Relaxed structures: P63/mmc Zr(10-10) on Pbca HfO2(010)

5 cells of Zr(10-10) on 3 of HfO2(010), with [0001] along [100]; the film is strained by −2.0% and −3.3% in the plane and +2.8% along its normal. The learned potential PET-MAD placed the film on the substrate, for up to three pairs of terminations. DFT then relaxed up to 6 Å on each side of the interface, with the rest of the substrate held and the rest of the film rigid, and the same atoms of each slab alone.

The interface (Hf48O96Zr50), relaxed in r2SCAN+rVV10:
194
Lattice="5.037 0 0 0 15.6414 0 0 0 46.08" pbc="T T F"
O 2.057 3.417 6.525
O 4.573 4.408 6.528
O 2.057 8.63 6.525
O 4.573 9.621 6.528
O 2.057 13.844 6.525
O 4.573 14.835 6.528
Hf 3.691 2.945 7.533
Hf 1.172 4.876 7.532
Hf 3.691 8.159 7.533
Hf 1.172 10.09 7.532
Hf 3.691 13.372 7.533
Hf 1.172 15.304 7.532
O 2.486 1.197 8.341
O 5.004 1.41 8.341
O 2.486 6.411 8.341
O 5.004 6.624 8.341
O 2.486 11.624 8.341
O 5.004 11.838 8.341
O 0.038 3.9 8.954
O 2.557 3.921 8.953
O 0.038 9.114 8.954
O 2.557 9.134 8.953
O 0.038 14.328 8.954
O 2.557 14.348 8.953
Hf 3.79 0.232 9.789
Hf 1.271 2.375 9.789
Hf 3.79 5.445 9.789
Hf 1.271 7.589 9.789
Hf 3.79 10.659 9.789
Hf 1.271 12.803 9.789
O 0.634 0.657 10.732
O 3.152 1.951 10.733
O 0.634 5.871 10.732
O 3.152 7.165 10.733
O 0.634 11.085 10.732
O 3.152 12.379 10.733
O 0.655 3.249 11.547
O 3.173 4.573 11.547
O 0.655 8.463 11.547
O 3.173 9.787 11.547
O 0.655 13.677 11.547
O 3.173 15 11.547
Hf 3.807 2.79 12.488
Hf 1.288 5.031 12.488
Hf 3.807 8.004 12.488
Hf 1.288 10.245 12.488
Hf 3.807 13.217 12.488
Hf 1.288 15.458 12.488
O 5.025 1.242 13.402
O 2.506 1.365 13.402
O 5.025 6.456 13.402
O 2.506 6.578 13.402
O 5.025 11.67 13.402
O 2.506 11.792 13.402
O 2.531 3.849 13.871
O 0.012 3.972 13.871
O 2.531 9.063 13.871
O 0.012 9.185 13.871
O 2.531 14.277 13.871
O 0.012 14.399 13.871
Hf 3.749 0.183 14.785
Hf 1.23 2.424 14.785
Hf 3.749 5.397 14.785
Hf 1.23 7.638 14.785
Hf 3.749 10.61 14.785
Hf 1.23 12.852 14.785
O 1.856 0.645 15.719
O 4.375 1.962 15.719
O 1.856 5.859 15.719
O 4.375 7.176 15.719
O 1.856 11.073 15.719
O 4.375 12.389 15.719
O 1.856 3.252 16.538
O 4.375 4.569 16.538
O 1.856 8.466 16.538
O 4.375 9.783 16.538
O 1.856 13.679 16.538
O 4.375 14.996 16.538
Hf 3.749 2.79 17.472
Hf 1.23 5.031 17.472
Hf 3.749 8.004 17.472
Hf 1.23 10.245 17.472
Hf 3.749 13.217 17.472
Hf 1.23 15.458 17.472
O 2.531 1.242 18.386
O 0.012 1.365 18.386
O 2.531 6.456 18.386
O 0.012 6.578 18.386
O 2.531 11.67 18.386
O 0.012 11.792 18.386
O 5.025 3.849 18.855
O 2.506 3.972 18.855
O 5.025 9.063 18.855
O 2.506 9.185 18.855
O 5.025 14.277 18.855
O 2.506 14.399 18.855
Hf 3.807 0.183 19.769
Hf 1.288 2.424 19.769
Hf 3.807 5.397 19.769
Hf 1.288 7.638 19.769
Hf 3.807 10.61 19.769
Hf 1.288 12.852 19.769
O 0.654 0.648 20.689
O 0.655 5.884 20.731
O 3.193 7.186 20.687
O 3.153 12.362 20.721
O 3.14 1.933 20.761
O 0.6 11.105 20.774
O 0.655 3.292 21.489
O 3.177 4.554 21.517
O 0.675 8.476 21.535
O 3.144 9.775 21.516
O 0.682 13.679 21.503
O 3.19 14.965 21.473
Hf 3.829 8.012 22.428
Hf 3.877 13.214 22.437
Hf 1.335 15.502 22.438
Hf 3.843 2.756 22.494
Hf 1.325 5.024 22.455
Hf 1.286 10.302 22.498
O 0.129 1.386 23.29
O 2.573 6.556 23.338
O 0.033 6.477 23.445
O 2.495 11.715 23.454
O 2.643 1.209 23.563
O 5.004 11.79 23.628
O 2.603 14.207 23.742
O 0.041 14.515 23.732
O 0.029 3.962 23.836
O 0.004 9.231 23.83
O 2.573 3.832 23.908
O 2.565 9.092 23.854
Hf 1.256 2.384 24.665
Hf 1.296 7.679 24.657
Hf 3.712 10.589 24.821
Hf 1.314 13.044 24.81
Hf 3.851 5.389 24.869
Hf 3.605 15.532 25.071
O 2.26 6.298 25.818
O 4.751 7.134 25.926
O 4.866 1.294 26.036
O 2.641 11.922 26.146
O 4.798 13.725 26.099
O 2.292 1.348 26.193
Zr 1.039 15.28 27.058
Zr 0.786 5.622 27.27
Zr 0.532 9.036 27.387
Zr 0.93 2.728 27.55
Zr 0.688 12.018 27.509
Zr 3.254 7.309 27.615
Zr 3.313 13.596 27.681
Zr 3.537 1.17 27.988
Zr 3.128 10.407 27.971
Zr 3.459 4.302 28.531
Zr 0.839 7.276 29.824
Zr 0.865 13.663 29.928
Zr 0.948 1.084 30.009
Zr 0.798 10.45 30.092
Zr 0.91 4.242 30.21
Zr 3.358 12.031 30.82
Zr 3.373 8.912 30.939
Zr 3.403 15.149 31.019
Zr 3.426 2.625 31.076
Zr 3.419 5.827 31.143
Zr 0.884 2.654 32.842
Zr 0.884 5.782 32.842
Zr 0.884 8.911 32.842
Zr 0.884 12.039 32.842
Zr 0.884 15.167 32.842
Zr 3.402 1.096 33.93
Zr 3.402 4.224 33.93
Zr 3.402 7.352 33.93
Zr 3.402 10.481 33.93
Zr 3.402 13.609 33.93
Zr 0.881 1.094 35.688
Zr 0.881 4.222 35.688
Zr 0.881 7.35 35.688
Zr 0.881 10.478 35.688
Zr 0.881 13.607 35.688
Zr 3.399 2.661 36.813
Zr 3.399 5.789 36.813
Zr 3.399 8.918 36.813
Zr 3.399 12.046 36.813
Zr 3.399 15.174 36.813
Zr 0.886 2.657 38.514
Zr 0.886 5.785 38.514
Zr 0.886 8.913 38.514
Zr 0.886 12.042 38.514
Zr 0.886 15.17 38.514
Zr 3.402 1.096 39.597
Zr 3.402 4.225 39.597
Zr 3.402 7.353 39.597
Zr 3.402 10.481 39.597
Zr 3.402 13.609 39.597

The strained slab of P63/mmc Zr(10-10) alone (Zr50), relaxed in r2SCAN+rVV10:
50
Lattice="5.037 0 0 0 15.6414 0 0 0 25.6" pbc="T T F"
Zr 0.889 2.428 6.616
Zr 0.889 5.556 6.616
Zr 0.889 8.685 6.616
Zr 0.889 11.813 6.616
Zr 0.889 14.941 6.616
Zr 3.407 0.866 7.626
Zr 3.407 3.994 7.626
Zr 3.407 7.123 7.626
Zr 3.407 10.251 7.626
Zr 3.407 13.379 7.626
Zr 0.889 0.863 9.389
Zr 0.889 3.992 9.389
Zr 0.889 7.12 9.389
Zr 0.889 10.248 9.389
Zr 0.889 13.377 9.389
Zr 3.406 2.429 10.515
Zr 3.406 5.558 10.515
Zr 3.406 8.686 10.515
Zr 3.406 11.814 10.515
Zr 3.406 14.942 10.515
Zr 0.889 2.424 12.258
Zr 0.889 5.552 12.258
Zr 0.889 8.68 12.258
Zr 0.889 11.808 12.258
Zr 0.889 14.937 12.258
Zr 3.407 0.865 13.346
Zr 3.407 3.993 13.346
Zr 3.407 7.122 13.346
Zr 3.407 10.25 13.346
Zr 3.407 13.378 13.346
Zr 0.886 0.863 15.104
Zr 0.886 3.991 15.104
Zr 0.886 7.119 15.104
Zr 0.886 10.248 15.104
Zr 0.886 13.376 15.104
Zr 3.403 2.43 16.228
Zr 3.403 5.559 16.228
Zr 3.403 8.687 16.228
Zr 3.403 11.815 16.228
Zr 3.403 14.943 16.228
Zr 0.891 2.426 17.93
Zr 0.891 5.554 17.93
Zr 0.891 8.683 17.93
Zr 0.891 11.811 17.93
Zr 0.891 14.939 17.93
Zr 3.406 0.866 19.012
Zr 3.406 3.994 19.012
Zr 3.406 7.122 19.012
Zr 3.406 10.251 19.012
Zr 3.406 13.379 19.012
